Relaxed point defects in HfN4C2 (P21/c)

Each is one defect in a periodic cell, named by the atoms that it adds and removes. Nearby atoms may have rearranged, and its site needn't be the most stable one. Unless it was free, the lattice is the bulk crystal's, which may come from another functional.

One interstitial He atom (C12HeHf6N24), relaxed in r2SCAN with the lattice free:
43
Lattice="-1.2487 -0.0024 -8.5304 0 -8.8971 -0.0027 -7.9543 -17.7917 8.5682" pbc="T T T"
N -1.656 -7.497 -7.036
C -1.807 -6.55 -6.339
N -1.973 -5.551 -5.601
Hf -3.864 -13.341 -5.436
He -0.659 -8.849 -4.34
N -2.5 -12.316 -4.006
N -4.774 -14.462 -3.769
C -2.723 -11.326 -3.288
C -4.382 -15.471 -3.156
N -1.034 -5.814 -2.748
N -2.911 -10.373 -2.6
N -4.032 -7.541 -2.553
C -1.185 -6.772 -2.067
N -6.896 -14.813 -1.754
N -5.772 -11.987 -1.809
N -1.349 -7.783 -1.346
C -5.425 -11.02 -1.207
Hf -3.24 -8.888 -1.167
C -7.084 -15.772 -1.073
N -5.033 -10.012 -0.592
N -7.306 -16.767 -0.363
N -1.874 -9.904 0.267
N -4.149 -16.663 0.497
C -2.096 -10.901 0.975
Hf -5.941 -17.786 1.071
C -3.755 -15.655 1.109
N -7.832 -18.89 1.249
N -3.404 -14.687 1.708
N -2.282 -11.861 1.655
C -7.997 -19.898 1.972
N -5.148 -19.131 2.459
N -6.272 -16.3 2.504
N -8.149 -20.854 2.658
C -4.8 -11.204 3.057
C -6.461 -15.347 3.192
N -4.407 -12.215 3.667
N -6.685 -14.357 3.909
Hf -8.568 -22.231 4.237
Hf -5.316 -13.333 5.336
N -7.204 -21.12 5.504
C -7.371 -20.12 6.24
N -7.525 -19.173 6.936
Hf -7.943 -17.782 8.502
